Relaxed surfaces of Ta5Si3N (P63/mcm)

Miller indices refer to the conventional cell with roughly a = 7.5 Å, c = 5.4 Å. A slab's termination, or an adsorbate's site, needn't be the most stable one. Unless it was free, the lattice is the bulk crystal's, which may come from another functional.

A (0001) slab (8 N, 24 Si and 40 Ta atoms), relaxed in r2SCAN:
72
Lattice="7.4374 0 0 0 12.8819 0 0 0 25.6518" pbc="T T F"
Ta 3.721 2.126 7.616
Ta 7.427 8.602 7.611
N 3.67 6.433 7.813
Si 1.451 2.61 8.586
Si 5.274 3.808 8.648
Si 1.551 10.322 8.567
Si 4.474 12.813 8.555
Si 0.616 6.407 8.668
Si 5.201 9.111 8.659
Ta 2.884 4.893 8.9
Ta 5.406 6.501 8.899
Ta 2.773 7.923 8.901
Ta 1.854 0.049 9.071
Ta 6.493 1.531 9.081
Ta 6.589 11.297 9.076
Ta 7.436 4.276 9.966
Ta 3.713 10.755 9.976
Ta 3.715 2.128 10.186
Ta 0.003 8.604 10.184
N 0.027 12.881 10.248
N 3.697 6.439 10.281
Si 6.737 6.422 11.434
Si 2.218 9.079 11.448
Ta 5.683 0.009 11.547
Ta 0.899 1.524 11.541
Si 5.936 2.633 11.482
Si 2.182 3.82 11.458
Ta 4.584 4.895 11.505
Ta 1.934 6.452 11.513
Ta 4.613 7.974 11.511
Si 5.906 10.27 11.475
Si 3.048 12.862 11.503
Ta 0.885 11.351 11.552
Ta 7.429 4.301 12.758
N 3.716 6.445 12.8
Ta 3.725 10.725 12.767
Ta 3.727 2.14 12.894
Ta 7.431 8.598 12.885
N 0.003 12.878 12.851
Ta 6.573 1.546 14.146
Ta 2.82 4.917 14.111
Ta 5.473 6.432 14.105
Si 0.671 6.461 14.149
Ta 2.834 7.972 14.1
Ta 6.543 11.348 14.141
Ta 1.785 12.871 14.139
Si 4.419 0.019 14.218
Si 1.536 2.621 14.194
Si 5.22 3.807 14.17
Si 5.25 9.053 14.177
Si 1.501 10.244 14.204
N 0.022 0.002 15.371
N 3.692 6.442 15.403
Ta 0.004 4.313 15.466
Ta 3.716 10.719 15.468
Ta 3.72 2.165 15.686
Ta 0.006 8.568 15.676
Ta 4.663 4.91 16.571
Ta 1.865 6.392 16.58
Ta 4.567 8.026 16.576
Ta 0.834 1.548 16.752
Ta 0.945 11.4 16.751
Ta 5.75 12.822 16.753
Si 3.103 0.034 16.984
Si 5.882 2.633 17.003
Si 5.955 10.212 16.992
Si 2.267 3.831 17.065
Si 6.683 6.51 17.097
Si 2.168 9.001 17.085
N 0.048 0.008 17.839
Ta 7.435 4.315 18.036
Ta 3.729 10.72 18.041

A (0001) slab (4 N, 12 Si and 20 Ta atoms), relaxed in r2SCAN with the first 18 atoms held:
36
Lattice="7.4374 0 0 -3.7187 6.441 0 0 0 24.3078" pbc="T T F"
Ta 1.749 0 10.138
Si 4.423 0 10.138
Ta -0.875 1.515 10.138
Si 1.507 2.611 10.138
Si -2.211 3.83 10.138
Ta 2.844 4.926 10.138
N 0 0 11.482
Ta 3.719 2.147 11.482
Ta 0 4.294 11.482
Si 3.014 0 12.826
Ta 5.688 0 12.826
Ta 0.875 1.515 12.826
Si -1.507 2.611 12.826
Si 2.211 3.83 12.826
Ta -2.844 4.926 12.826
N 0 0 14.17
Ta 3.719 2.147 14.17
Ta 0 4.294 14.17
Si 2.964 0 7.415
Si -1.482 2.567 7.415
Si 2.237 3.874 7.415
Ta 5.629 0 7.769
Ta 0.904 1.566 7.769
Ta -2.814 4.875 7.769
Ta 3.719 2.147 8.623
Ta 0 4.294 8.623
N 0 0 8.867
Ta 1.74 0 15.506
Ta -0.87 1.507 15.506
Ta 2.849 4.934 15.506
Si 4.419 0 15.648
Si 1.509 2.614 15.648
Si -2.21 3.827 15.648
N 0 0 16.605
Ta 3.719 2.147 16.764
Ta 0 4.294 16.764

A (11-22) slab (10 N, 30 Si and 50 Ta atoms), relaxed in r2SCAN:
90
Lattice="9.1769 0 0 0 12.8819 0 0 0 24.967" pbc="T T F"
Si 6.59 0 7.586
Si 5.712 3.851 7.789
Si 5.712 9.03 7.789
Ta 1.86 1.535 8.015
Si 0.573 3.834 7.961
Si 0.573 9.048 7.961
Ta 1.86 11.347 8.015
N 3.275 0 8.081
Ta 7.704 2.265 8.103
Ta 7.704 10.616 8.103
Ta 3.144 4.181 8.154
N 7.825 6.441 8.218
Ta 3.144 8.701 8.154
Si 8.948 0 8.278
Ta 0.72 6.441 8.419
Ta 5.803 6.441 8.404
Ta 4.74 1.513 8.76
Ta 4.74 11.369 8.76
Si 3.307 6.441 9.431
Ta 7.849 4.848 9.701
Ta 7.849 8.034 9.701
Ta 0.173 2.133 10.231
Si 2.801 2.622 10.196
Si 2.801 10.26 10.196
Ta 0.173 10.749 10.231
N 4.787 0 10.33
Ta 4.746 4.334 10.283
Ta 4.746 8.547 10.283
Ta 2.62 0 10.413
Ta 7.083 0 10.372
N 0.174 6.441 10.385
Si 6.75 2.603 10.489
Si 6.75 10.278 10.489
Ta 1.668 4.909 10.93
Ta 1.668 7.973 10.93
Si 6.147 6.441 11.062
Si 0.324 0 11.736
Ta 4.829 1.523 11.908
Ta 4.829 11.359 11.908
Si 8.873 3.81 12.258
Si 8.873 9.072 12.258
Ta 8.682 6.441 12.414
N 6.298 0 12.484
Ta 1.71 2.134 12.484
Ta 6.298 4.264 12.484
N 1.71 6.441 12.484
Ta 6.298 8.618 12.484
Ta 1.71 10.748 12.484
Ta 3.915 6.441 12.553
Si 3.724 3.81 12.709
Si 3.724 9.072 12.709
Ta 7.767 1.523 13.059
Ta 7.767 11.359 13.059
Si 3.096 0 13.231
Si 6.449 6.441 13.905
Ta 1.752 4.909 14.037
Ta 1.752 7.973 14.037
Si 5.847 2.603 14.478
Si 5.847 10.278 14.478
Ta 0.8 0 14.554
Ta 5.514 0 14.595
N 7.81 0 14.637
N 3.246 6.441 14.582
Ta 3.247 2.133 14.736
Ta 7.851 4.334 14.684
Ta 7.851 8.547 14.684
Ta 3.247 10.749 14.736
Si 0.619 2.622 14.771
Si 0.619 10.26 14.771
Ta 4.748 4.848 15.266
Ta 4.748 8.034 15.266
Si 0.113 6.441 15.536
Ta 7.857 1.513 16.207
Ta 7.857 11.369 16.207
Ta 2.7 6.441 16.548
Ta 6.794 6.441 16.563
Si 3.649 0 16.689
N 4.772 6.441 16.749
Ta 0.276 4.181 16.813
Ta 0.276 8.701 16.813
N 0.145 0 16.886
Ta 4.893 2.265 16.864
Ta 4.893 10.616 16.864
Ta 1.56 1.535 16.952
Si 2.847 3.834 17.006
Si 2.847 9.048 17.006
Ta 1.56 11.347 16.952
Si 6.885 3.851 17.178
Si 6.885 9.03 17.178
Si 6.007 0 17.381

A (10-11) slab (12 N, 36 Si and 60 Ta atoms), relaxed in r2SCAN:
108
Lattice="9.1769 0 0 3.1492 13.5988 0 0 0 27.404" pbc="T T F"
N 1.709 0.947 7.567
Ta 3.741 0.749 7.916
Ta 8.895 0.799 7.868
Si 11.812 11.782 8.011
Si 6.667 11.761 8.122
Si 5.934 5.059 8.223
Ta 3.326 5.25 8.256
Ta 9.229 12.245 8.28
Si 6.302 1.241 8.429
Si 9.892 5.135 8.544
Ta 1.772 2.748 8.807
Ta 7.817 3.365 8.84
Ta 4.608 10.334 8.798
Si 3.522 7.96 8.851
Ta 7.984 9.637 8.954
N 9.361 8.222 9.543
Ta 4.799 13.299 9.48
N 3.21 1.401 9.725
Ta 4.776 3.071 9.651
Ta 7.959 6.6 9.729
Ta 10.868 9.87 9.681
Si 5.943 8.353 9.815
Ta 10.87 13.065 10.216
Si 9.163 1.657 10.337
Ta 4.724 6.115 10.291
Si 2.745 4.512 10.646
Ta 1.671 6.971 10.55
Ta 4.728 0.168 10.702
Si 8.952 11.357 10.695
Ta 6.312 10.91 10.842
Si 6.735 4.593 10.931
Ta 9.317 4.162 10.963
Si 3.692 11.421 10.953
Ta 2.573 2.071 11.642
N 10.947 8.872 11.628
N 4.782 2.085 11.677
Ta 6.966 2.114 11.745
Ta 3.989 8.889 11.657
Ta 8.756 8.902 11.672
Ta 0.143 0.026 12.335
Si 8.924 6.367 12.312
Ta 6.331 6.872 12.258
Si 5.866 13.128 12.254
Ta 10.964 10.84 12.639
Ta 4.82 4.056 12.678
Si 3.762 6.481 12.712
Si 9.878 13.275 12.655
Si 9.52 2.566 13.04
Ta 1.732 4.819 13.03
Si 6.485 9.366 12.975
Ta 7.849 11.617 13.014
Ta 10.994 7.962 13.635
Ta 4.823 1.181 13.692
N 6.303 2.796 13.727
N 3.28 9.587 13.677
Ta 4.76 11.202 13.712
Ta 7.766 4.421 13.77
Ta 1.734 0.766 14.39
Si 3.098 3.017 14.43
Ta 7.851 7.564 14.375
Si 9.24 9.817 14.364
Si 5.821 5.902 14.692
Ta 4.763 8.327 14.726
Si 12.031 12.707 14.749
Ta 7.796 1.543 14.765
Ta 3.252 5.511 15.146
Si 9.836 6.016 15.092
Ta 9.44 12.357 15.069
Si 6.867 12.854 15.15
Ta 0.827 3.481 15.732
Ta 5.594 3.494 15.747
Ta 2.617 10.269 15.659
N 4.801 10.298 15.727
N 7.813 3.511 15.776
Ta 7.01 10.312 15.762
Ta 9.443 8.221 16.441
Si 5.891 0.962 16.451
Si 2.848 7.79 16.474
Ta 3.271 1.473 16.562
Si 0.631 1.026 16.709
Ta 4.855 12.215 16.702
Si 6.838 7.871 16.758
Ta 7.913 5.412 16.854
Ta 4.86 6.268 17.113
Si 9.597 10.726 17.067
Ta 11.039 12.917 17.188
Si 3.64 4.03 17.589
Ta 7.892 2.513 17.723
Ta 1.624 5.783 17.675
N 6.373 10.982 17.679
Ta 4.807 9.312 17.754
N 9.399 4.161 17.861
Ta 7.933 12.682 17.924
Ta 1.6 2.746 18.45
Ta 4.975 2.049 18.606
Si 6.061 4.423 18.553
Ta 10.943 9.018 18.564
Ta 7.811 9.635 18.597
Si 8.868 7.248 18.86
Si 3.281 11.142 18.976
Ta 0.354 0.138 19.124
Ta 6.257 7.133 19.148
Si 3.649 7.324 19.181
Si 2.916 0.622 19.282
Si 6.948 0.601 19.393
Ta 5.843 11.634 19.488
Ta 9.865 11.583 19.536
N 7.874 11.436 19.837

A (11-21) slab (8 N, 24 Si and 40 Ta atoms), relaxed in r2SCAN with the first 25 atoms held:
72
Lattice="9.1769 0 0 0.1354 9.1759 0 0 0 26.9478" pbc="T T F"
N 0.135 0.133 12.037
Ta 7.107 0.087 11.992
Ta 6.298 3.192 12.037
Ta 3.285 6.251 12.037
Ta 0.192 7.105 11.992
Ta 2.34 0.179 12.083
Ta 0.214 2.337 12.083
Ta 3.206 3.159 12.893
Si 4.94 1.203 13.092
Si 1.276 4.922 13.092
Si 5.293 5.216 13.381
N 1.71 1.685 13.567
Ta 7.873 4.744 13.567
Ta 4.859 7.802 13.567
Si 7.439 7.33 13.752
Si 7.657 2.167 14.042
Si 2.28 7.624 14.042
Ta 0.214 0.211 14.24
Ta 6.298 0.178 15.096
Ta 3.206 1.033 15.05
Ta 1.08 3.191 15.05
N 3.285 3.237 15.096
Ta 5.489 3.283 15.141
Ta 3.363 5.44 15.141
Ta 0.271 6.295 15.096
Ta 7.925 1.067 7.611
Si 1.343 1.323 7.566
Ta 1.184 7.908 7.611
N 4.692 4.623 7.724
Si 5.357 1.443 7.869
Si 1.522 5.335 7.869
Ta 3.338 3.289 8.321
Ta 3.208 0.048 8.849
Ta 0.096 3.207 8.849
Ta 6.262 4.124 8.933
Ta 4.216 6.2 8.933
N 6.393 6.3 8.968
Ta 8.562 6.294 9.152
Ta 6.42 8.468 9.152
Ta 0.115 0.113 9.797
Si 7.299 1.862 9.991
Si 1.97 7.27 9.991
Si 2.071 2.041 10.234
Ta 4.69 1.676 10.475
Ta 1.745 4.664 10.475
N 7.911 7.795 10.529
Si 4.348 4.284 10.739
Si 8.33 4.501 10.966
Si 4.623 8.263 10.966
Ta 6.37 6.276 11.225
Ta 6.377 6.283 15.905
Si 8.118 4.306 16.142
Si 4.425 8.054 16.142
Si 8.435 8.311 16.421
Ta 7.906 1.733 16.6
N 4.855 4.783 16.57
Ta 1.849 7.88 16.6
Si 1.346 1.326 16.896
Ta 3.285 3.237 17.281
Si 5.326 1.612 17.405
Si 1.69 5.301 17.405
Ta 6.356 4.11 17.953
Ta 4.203 6.295 17.953
Ta 8.524 6.303 18.034
Ta 6.428 8.43 18.034
N 6.378 6.284 18.234
Ta 3.329 0.11 18.256
Ta 0.159 3.327 18.256
Ta 0.074 0.073 18.753
Si 7.209 1.787 19.129
Si 1.893 7.182 19.129
Si 1.995 1.966 19.292

A (10-12) slab (10 N, 30 Si and 50 Ta atoms), relaxed in r2SCAN:
90
Lattice="7.4374 0 0 0 13.9587 0 0 0 27.303" pbc="T T F"
Si 4.483 0.717 7.603
Ta 1.802 0.659 7.945
Ta 3.58 3.11 7.944
Ta 0.011 10.031 7.97
Si 1.533 12.01 8.177
Si 2.119 5.201 8.429
Ta 6.555 13.209 8.429
Ta 4.478 6.306 8.511
Si 5.216 10.951 8.616
N 0.022 1.17 8.696
Si 5.9 4.066 8.654
N 3.747 8.135 8.781
Ta 0.883 3.062 9.409
Ta 7.331 6.078 9.426
Ta 3.727 12.941 9.39
Ta 2.862 9.954 9.455
Si 0.718 8.517 9.834
Ta 5.709 1.671 9.917
Si 3.07 1.597 9.991
Ta 5.508 8.641 9.975
Ta 7.435 11.066 10.327
Ta 3.719 4.104 10.364
Ta 0.929 0.212 10.645
Ta 2.821 7.178 10.602
Si 5.23 6.176 11.029
Si 5.925 13.149 10.983
N 7.43 2.109 11.203
N 3.725 9.097 11.227
Si 1.475 5.02 11.331
Si 2.23 11.97 11.337
Ta 6.534 4.014 11.864
Ta 4.609 11.005 11.876
Ta 3.72 0.076 11.969
Ta 0.006 7.087 11.952
Ta 1.765 2.608 12.393
Si 4.422 2.591 12.407
Ta 1.954 9.594 12.425
Si 6.743 9.584 12.401
Ta 3.687 5.091 12.847
Ta 0.03 12.082 12.845
Ta 6.564 1.192 13.006
Ta 4.595 8.171 12.99
Si 2.197 7.166 13.437
Si 1.523 0.189 13.456
N 0 3.106 13.651
N 3.719 10.085 13.651
Si 5.915 6.022 13.847
Si 5.241 13.003 13.866
Ta 0.874 5.019 14.297
Ta 2.842 11.999 14.313
Ta 3.75 1.12 14.456
Ta 7.408 8.088 14.458
Si 3.015 3.62 14.896
Ta 5.672 3.604 14.91
Si 0.694 10.586 14.902
Ta 5.483 10.576 14.878
Ta 3.718 6.135 15.334
Ta 0.903 2.197 15.439
Ta 2.828 9.165 15.427
Ta 7.432 13.082 15.351
Si 5.963 1.191 15.972
Si 5.207 8.2 15.966
N 0.007 4.103 16.1
N 3.712 11.073 16.076
Si 2.208 0.035 16.274
Si 1.512 7.021 16.32
Ta 6.508 5.999 16.658
Ta 4.617 12.992 16.701
Ta 3.718 2.107 16.939
Ta 0.003 9.103 16.976
Si 4.368 4.614 17.312
Ta 1.929 11.529 17.328
Ta 1.728 4.541 17.386
Si 6.719 11.653 17.469
Ta 4.576 10.216 17.848
Ta 0.106 0.133 17.877
Ta 6.555 3.149 17.894
Ta 3.711 7.228 17.913
N 3.69 12.035 18.522
Si 1.537 2.146 18.649
N 7.416 5.041 18.607
Si 2.222 9.219 18.687
Ta 2.96 13.864 18.792
Si 5.319 1.011 18.874
Ta 0.882 6.96 18.874
Si 5.904 8.16 19.126
Ta 7.427 10.139 19.333
Ta 3.857 3.101 19.359
Ta 5.636 5.553 19.358
Si 2.955 5.494 19.7

A (10-10) slab (4 N, 12 Si and 20 Ta atoms), relaxed in r2SCAN:
36
Lattice="5.3759 0 0 0 7.4374 0 0 0 26.562" pbc="T T F"
Si 1.344 2.215 7.404
Si 4.032 5.222 7.404
Ta 0 0 7.947
Ta 2.688 0 7.947
Ta 4.032 2.799 8.527
Ta 1.344 4.639 8.527
Si 4.032 0.691 10.049
Si 1.344 6.747 10.049
Ta 1.344 1.988 10.092
N 0 3.719 10.052
N 2.688 3.719 10.052
Ta 4.032 5.45 10.092
Ta 4.032 2.844 11.56
Ta 1.344 4.594 11.56
Ta 0 0 12.206
Ta 2.688 0 12.206
Si 1.344 2.213 12.678
Si 4.032 5.224 12.678
Si 4.032 1.505 13.884
Si 1.344 5.932 13.884
Ta 0 3.719 14.356
Ta 2.688 3.719 14.356
Ta 1.344 0.875 15.002
Ta 4.032 6.562 15.002
N 0 0 16.51
N 2.688 0 16.51
Ta 4.032 1.731 16.47
Si 1.344 3.028 16.513
Si 4.032 4.409 16.513
Ta 1.344 5.706 16.47
Ta 1.344 0.92 18.035
Ta 4.032 6.517 18.035
Ta 0 3.719 18.615
Ta 2.688 3.719 18.615
Si 4.032 1.504 19.158
Si 1.344 5.934 19.158

A (21-32) slab (12 N, 36 Si and 60 Ta atoms), relaxed in r2SCAN:
108
Lattice="9.1769 0 0 2.8784 15.5523 0 0 0 25.1249" pbc="T T F"
Ta 1.266 0.589 7.536
Si 1.301 3.31 7.452
Si 7.828 0.295 7.582
Si 5.345 6.777 7.653
Ta 3.283 8.209 7.769
Si 3.846 0.443 7.853
Ta 3.078 5.162 7.921
Ta 5.709 9.473 7.951
N 5.739 11.615 7.958
N 4.465 3.662 8.154
Si 10.258 6.991 8.19
Ta 3.599 11.445 8.35
Ta 7.786 11.658 8.411
Ta 5.78 2.223 8.642
Si 7.586 4.194 8.622
Ta 7.717 6.777 8.621
Ta 8.793 14.402 8.569
Ta 5.683 13.697 8.687
Si 10.302 12.238 8.817
Ta 10.405 9.612 9.112
Ta 8.998 1.998 9.186
Ta 2.924 2.697 9.448
Si 7.813 9.262 9.365
Ta 2.705 14.296 9.465
N 2.911 4.909 9.926
Ta 5.123 4.903 9.891
Ta 9.832 4.92 9.883
Si 3.747 9.46 9.856
N 4.244 12.703 9.907
Si 1.791 0.402 10.045
Si 7.043 0.568 10.29
Ta 5.795 7.832 10.296
Ta 5.759 11.131 10.336
Ta 4.458 0.152 10.437
Ta 2.746 7.08 10.394
Si 7.507 13.132 10.505
Si 7.326 5.726 11.009
Ta 8.971 10.95 11.029
Ta 7.457 3.089 11.078
Si 4.855 2.631 11.221
Ta 2.742 11.752 11.212
Ta 8.945 7.729 11.261
Si 0.877 2.813 11.452
Ta 4.911 13.842 11.642
N 1.256 6.093 11.658
Si 1.78 9.341 11.714
N 2.692 13.867 11.66
Ta 9.702 13.924 11.747
Si 6.986 9.533 12.021
Ta 8.959 0.474 12.129
Ta 2.784 4.533 12.053
Si 4.531 6.506 12.23
Ta 2.861 1.283 12.274
Ta 4.361 9.125 12.273
Ta 5.91 4.367 12.851
Ta 7.288 12.078 12.852
Si 7.118 14.696 12.895
Ta 8.989 5.176 12.996
Ta 5.986 1.117 13.071
Si 4.663 11.669 13.104
Ta 1.947 7.278 13.378
Si 9.869 11.861 13.41
N 8.957 7.335 13.465
Ta 6.738 7.361 13.483
N 10.393 15.109 13.467
Si 7.894 2.837 13.673
Si 3.916 3.019 13.904
Ta 8.907 9.45 13.913
Ta 2.704 13.473 13.864
Ta 1.313 2.56 14.047
Ta 2.678 10.252 14.096
Si 4.323 15.477 14.116
Si 4.142 8.07 14.62
Ta 4.313 5.498 14.687
Ta 8.903 14.122 14.731
Si 1.728 5.082 14.835
Ta 5.89 10.072 14.789
Ta 5.854 13.37 14.828
Si 6.98 5.248 15.08
Ta 3.647 0.747 15.234
N 5.859 0.741 15.199
Ta 8.116 0.729 15.242
N 7.405 8.499 15.218
Si 7.902 11.743 15.269
Ta 5.847 2.953 15.677
Ta 8.944 6.906 15.66
Si 3.836 11.94 15.76
Ta 8.949 3.652 15.938
Ta 10.421 11.591 16.012
Si 10.524 8.964 16.308
Ta 5.966 7.505 16.438
Si 1.184 1.456 16.503
Ta 2.991 3.427 16.483
Ta 3.932 14.426 16.504
Ta 2.856 6.8 16.556
Ta 3.863 9.545 16.714
Ta 8.05 9.757 16.775
Si 10.568 14.212 16.935
N 4.305 1.988 16.971
Ta 5.692 0.488 17.204
N 5.91 9.587 17.167
Ta 5.94 11.729 17.174
Si 4.924 5.207 17.272
Ta 8.366 12.994 17.356
Si 10.119 5.355 17.543
Si 6.304 14.425 17.472
Ta 7.505 5.061 17.589
Si 7.47 2.34 17.673

A (21-31) slab (10 N, 30 Si and 50 Ta atoms), relaxed in r2SCAN with the first 31 atoms held:
90
Lattice="9.1769 0 0 3.2847 12.6541 0 0 0 25.6439" pbc="T T F"
Ta 8.503 7.556 10.809
Si 8.172 0.103 10.852
Si 5.158 2.599 10.911
Ta 9.369 10.643 10.875
Ta 4.859 12.344 11.146
Ta 6.22 5.351 11.265
Ta 9.312 4.533 11.516
Si 11.103 8.793 11.541
N 7.873 9.376 11.885
Si 4.643 9.958 12.23
Ta 3.149 1.565 12.255
Ta 6.242 0.746 12.506
Ta 1.71 6.408 12.625
Si 7.303 3.498 12.86
Si 4.29 5.994 12.919
Ta 6.377 8.108 12.895
Ta 7.243 11.195 12.961
N 9.448 11.251 12.994
Ta 11.653 11.306 13.027
Ta 9.234 1.739 13.093
Si 2.144 3.853 13.07
Si 8.307 6.349 13.129
Ta 4.724 3.44 13.364
Ta 9.369 9.101 13.483
Ta 3.285 8.283 13.733
Si 5.076 12.543 13.759
N 7.738 0.472 14.103
Si 4.507 1.054 14.447
Ta 6.298 5.315 14.473
Ta 9.391 4.496 14.723
Ta 4.859 10.158 14.842
N 1.531 1.9 7.735
Si 7.532 2.675 7.784
Ta 9.278 6.494 8.027
Ta 3.176 5.959 8.319
Si 4.204 8.471 8.315
Si 8.031 8.681 8.289
Ta 8.086 11.196 8.387
Si 10.668 11.343 8.396
N 3.208 3.831 8.483
Ta 9.36 0.789 8.641
Ta 1.062 3.717 8.583
Ta 5.311 3.792 8.728
Si 5.519 11.612 8.656
Ta 6.234 6.862 8.802
Ta 10.749 8.711 8.868
Ta 3.107 1.69 9.033
Si 7.777 4.798 9.042
Ta 6.155 0.832 9.209
N 4.682 5.626 9.777
Ta 3.395 10.447 9.912
Si 10.685 6.302 10.084
Ta 6.405 9.67 10.253
Ta 7.752 2.624 10.442
Si 7.448 12.406 10.602
Si 1.176 2.284 10.745
Ta 3.208 4.347 10.72
Ta 4.113 7.496 10.797
N 6.316 7.477 10.823
Ta 7.066 2.266 15.139
Si 10.447 7.298 15.076
Ta 2.322 2.362 15.192
N 9.282 2.37 15.172
Si 7.498 9.846 15.173
Ta 9.501 11.836 15.163
Ta 3.219 5.538 15.271
Si 5.27 7.586 15.253
Si 11.427 10.085 15.381
Ta 7.865 7.247 15.525
Ta 9.209 0.173 15.748
Si 4.913 3.565 15.902
Ta 6.289 12.065 16.099
N 1.74 4.257 16.222
Ta 3.289 8.158 16.848
Ta 9.416 8.998 16.83
Si 7.85 5.055 16.931
Ta 4.846 1.15 17.12
Ta 9.365 2.986 17.176
Ta 5.405 6.066 17.307
Ta 10.292 6.107 17.278
Ta 6.245 9.065 17.254
Si 4.182 10.752 17.372
N 3.267 6.113 17.542
Si 8.196 11.168 17.613
Ta 10.784 11.299 17.6
Si 7.57 1.163 17.686
Si 2.233 1.41 17.688
Ta 3.24 3.926 17.672
Ta 6.336 3.363 17.937
Si 7.896 7.18 18.181

A (21-31) slab (20 N, 60 Si and 100 Ta atoms), relaxed in r2SCAN:
180
Lattice="13.0734 0 0 -4.6113 17.765 0 0 0 25.9883" pbc="T T F"
N -2.408 16.767 7.743
Si 2.071 2.279 7.756
Si -0.154 10.972 7.81
Ta 6.262 1.516 8.164
Si 8.072 3.268 8.226
Ta 3.964 10.415 8.175
Si 6.904 6.914 8.279
Ta 4.212 7.274 8.321
Si 9.052 10.268 8.345
Si 5.805 12.142 8.276
Si 4.625 15.79 8.307
Ta 1.948 16.124 8.335
Si 11.352 1.393 8.355
Ta 10.531 3.861 8.38
Ta 8.259 12.74 8.365
N 2.09 6.792 8.461
N -0.119 15.604 8.494
Si 10.476 6.486 8.622
Ta -0.757 17.645 8.593
Ta 0.789 0.018 8.651
Ta 2.609 4.706 8.718
Ta 1.567 8.842 8.686
Ta 0.321 13.553 8.741
Si 8.022 15.325 8.651
Ta 8.831 0.661 8.797
Ta 5.862 4.559 8.796
Ta -1.502 8.902 8.761
Ta 6.535 9.533 8.802
Ta 3.589 13.433 8.828
Si 4.166 2.602 8.904
Si 1.901 11.488 8.983
Ta -2.215 15.184 9.041
Ta 0.011 3.138 9.21
Ta 0.115 6.278 9.191
Ta -2.25 11.996 9.168
N 4.262 5.738 9.784
Ta 8.676 8.178 9.84
N 1.983 14.589 9.806
Ta 6.348 17.076 9.868
Si 6.573 0.024 10.117
Si 4.261 8.922 10.124
Ta 8.66 5.105 10.165
Ta 6.355 13.978 10.222
Ta 2.121 2.036 10.434
Ta -0.173 10.929 10.48
Si 11.558 4.802 10.608
Si 9.273 13.684 10.581
Ta 2.674 6.863 10.727
Ta 0.39 15.713 10.726
Si 12.788 1.038 10.827
Ta 7.181 2.516 10.802
Ta 10.395 2.478 10.811
N 6.489 4.602 10.784
Ta 5.973 6.764 10.786
Si 0.196 8.336 10.792
Si 10.489 9.921 10.837
Ta 4.88 11.394 10.834
Ta 8.101 11.353 10.797
N 4.206 13.489 10.823
Ta 3.685 15.638 10.816
Si -2.071 17.198 10.777
Si 1.43 4.527 10.938
Si -0.877 13.413 10.932
Ta 8.571 16.193 11.136
Ta 10.863 7.305 11.181
Ta 4.499 1.087 11.324
Ta 4.374 4.197 11.269
Ta 2.093 13.074 11.311
Si 8.976 0.356 11.421
Si 6.684 9.231 11.417
Ta 2.19 9.969 11.365
N 8.791 3.632 11.808
N 6.498 12.5 11.825
Si 8.478 6.892 12.148
Si 6.204 15.766 12.185
Ta -0.034 6.216 12.307
Ta -2.338 15.091 12.29
Ta -0.064 3.03 12.547
Ta -2.348 11.905 12.543
Ta 4.33 8.83 12.641
Ta 2.018 17.708 12.634
Si 2.932 2.664 12.866
Ta 7.157 4.717 12.856
Ta 10.34 4.697 12.926
Si 0.639 11.55 12.91
Ta 4.882 13.592 12.899
Ta 8.053 13.576 12.921
N 10.948 2.566 13.002
Si 4.623 6.172 12.965
Si 1.914 7.84 13.023
N 8.663 11.446 12.986
Si 2.328 15.05 12.988
Si -0.403 16.727 13
Ta 1.654 0.42 13.089
Ta 11.557 0.436 13.068
Si 5.898 2.461 13.078
Ta -0.621 9.295 13.133
Ta 9.27 9.315 13.062
Si 3.604 11.348 13.123
Ta 2.206 5.182 13.347
Ta 8.884 2.107 13.445
Ta 6.601 10.981 13.441
Ta -0.093 14.068 13.354
Ta 6.571 7.796 13.681
Ta 4.263 16.686 13.698
Si 11.132 7.12 13.841
Si 8.795 16.011 13.803
N 0.039 1.512 14.163
N -2.254 10.38 14.181
Ta 4.346 4.043 14.623
Si -0.148 4.78 14.572
Si -2.439 13.655 14.567
Ta 4.443 0.938 14.677
Ta 2.163 9.815 14.719
Ta 2.038 12.924 14.664
Ta 8.748 6.707 14.807
Ta 6.428 15.584 14.852
Si 7.414 0.598 15.057
Si 5.107 9.485 15.05
N 2.331 0.522 15.165
Ta 1.657 2.618 15.155
Ta 11.509 2.659 15.191
Si 9.121 4.09 15.152
Si 6.341 5.676 15.197
Ta 0.563 7.247 15.202
N 0.047 9.41 15.204
Ta -0.644 11.496 15.186
Ta 9.215 11.534 15.178
Si 6.822 12.974 15.161
Si 3.997 14.578 15.211
Ta -1.759 16.139 15.172
Ta 3.863 7.148 15.261
Ta 1.536 16.064 15.262
Si 10.337 0.328 15.408
Si 8.052 9.21 15.381
Ta 6.709 3.082 15.508
Ta 4.415 11.976 15.554
Ta 0.181 0.034 15.766
Ta -2.124 8.907 15.824
Si 2.276 5.09 15.864
Si -0.036 13.988 15.871
Ta 10.935 5.833 16.148
Ta 8.651 14.701 16.12
N 2.275 8.274 16.204
N -0.058 17.188 16.183
Ta 8.787 2.016 16.82
Ta 6.422 7.733 16.797
Ta 6.526 10.873 16.778
Ta 4.14 16.593 16.947
Si 4.636 2.524 17.005
Si 2.371 11.409 17.085
Ta 6.215 0.458 17.248
Ta 2.948 0.579 17.16
Ta 0.002 4.478 17.186
Ta 8.039 5.11 17.227
Ta 0.675 9.453 17.192
Ta -2.295 13.351 17.191
Ta 4.97 5.17 17.302
Ta 3.927 9.305 17.27
Ta 5.747 13.993 17.337
Si 6.977 16.452 17.337
Si 9.134 7.526 17.366
Ta 2.682 14.132 17.395
N 4.447 7.22 17.528
N 2.044 16.173 17.494
Ta 11.351 1.272 17.623
Si 10.558 3.743 17.643
Ta 9.079 10.151 17.609
Si 8.258 12.618 17.633
Si 0.732 1.869 17.712
Ta 2.325 6.737 17.668
Si -0.368 7.097 17.709
Ta -0.022 15.653 17.654
Si -2.699 15.987 17.681
Ta 2.572 3.597 17.813
Si -1.535 10.744 17.762
Ta 0.275 12.495 17.825
Si 6.691 3.04 18.179
Si 4.466 11.733 18.233
N 4.334 15.009 18.245
